Relaxed structures: I4/mmm In(001) on Fm-3m CdO(100)

1 cell of In(001) on 1 of CdO(100), with [010] along [011]; the film is strained by +0.6% and +0.6% in the plane and −1.1% along its normal. The learned potential PET-MAD placed the film on the substrate, for up to three pairs of terminations. DFT then relaxed up to 6 Å on each side of the interface, with the rest of the substrate held and the rest of the film rigid, and the same atoms of each slab alone.

The interface (10 Cd, 5 In and 10 O atoms), relaxed in r2SCAN+rVV10:
25
Lattice="3.3274 0 0 0 3.3274 0 0 0 46.08" pbc="T T F"
Cd 1.665 1.662 6.601
O 0 3.326 6.594
O 1.66 1.662 8.937
Cd 3.325 3.325 8.925
O 0 0 11.265
Cd 1.664 1.664 11.265
Cd 0 0 13.618
O 1.664 1.664 13.618
O 0 0 15.971
Cd 1.664 1.664 15.971
Cd 0 0 18.324
O 1.664 1.664 18.324
O 0 0 20.677
Cd 1.664 1.664 20.677
Cd 0 0 23.029
O 1.664 1.664 23.029
Cd 1.664 1.664 25.335
O 0 0 25.412
Cd 0 0 27.684
O 1.664 1.664 27.776
In 1.66 1.665 30.167
In 3.313 0.004 32.864
In 1.651 1.667 35.398
In 3.316 3.325 37.727
In 1.652 1.665 40.058

The slab of Fm-3m CdO(100) alone (10 Cd and 10 O atoms), relaxed in r2SCAN+rVV10:
20
Lattice="3.3274 0 0 0 3.3274 0 0 0 34.56" pbc="T T F"
Cd 1.665 1.662 6.735
O 0 3.326 6.728
O 1.66 1.662 9.071
Cd 3.325 3.325 9.059
O 0 0 11.399
Cd 1.664 1.664 11.399
Cd 0 0 13.752
O 1.664 1.664 13.752
O 0 0 16.105
Cd 1.664 1.664 16.105
Cd 0 0 18.458
O 1.664 1.664 18.458
O 0 0 20.81
Cd 1.664 1.664 20.81
Cd 0 0 23.163
O 1.664 1.664 23.163
O 0 0 25.498
Cd 1.664 1.664 25.5
Cd 0.001 0.001 27.822
O 1.664 1.664 27.839

The strained slab of I4/mmm In(001) alone (5 In atoms), relaxed in r2SCAN+rVV10:
5
Lattice="3.3274 0 0 0 3.3274 0 0 0 22.4" pbc="T T F"
In 1.655 1.681 6.368
In 3.319 0.017 8.82
In 1.656 1.681 11.201
In 3.321 0.012 13.531
In 1.657 1.68 15.861
